Relaxed surfaces of IrBi2 (P31m)

Miller indices refer to the conventional cell with roughly a = 6.5 Å, c = 6.2 Å. A slab's termination, or an adsorbate's site, needn't be the most stable one. Unless it was free, the lattice is the bulk crystal's, which may come from another functional.

A (0001) slab (18 Bi and 9 Ir atoms), relaxed in r2SCAN with the first 9 atoms held:
27
Lattice="6.6782 0 0 -3.3391 5.7835 0 0 0 30.4536" pbc="T T F"
Bi 2.544 0 13.41
Bi -1.272 2.203 13.41
Bi 2.067 3.58 13.41
Ir 4.97 0 14.959
Ir 0.854 1.479 14.959
Ir -2.485 4.305 14.959
Bi 3.339 1.928 16.177
Bi 0 3.856 16.177
Bi 0 0 17.043
Bi 2.548 0 7.22
Bi -1.274 2.206 7.22
Bi 2.065 3.577 7.22
Ir 4.985 0 8.756
Ir 0.847 1.467 8.756
Ir -2.492 4.317 8.756
Bi 3.339 1.928 9.958
Bi 0 3.856 9.958
Bi 0 0 10.857
Bi 2.549 0 19.602
Bi -1.274 2.207 19.602
Bi 2.065 3.576 19.602
Ir 4.977 0 21.146
Ir 0.851 1.473 21.146
Ir -2.488 4.31 21.146
Bi 3.339 1.928 22.336
Bi 0 3.856 22.336
Bi 0 0 23.238
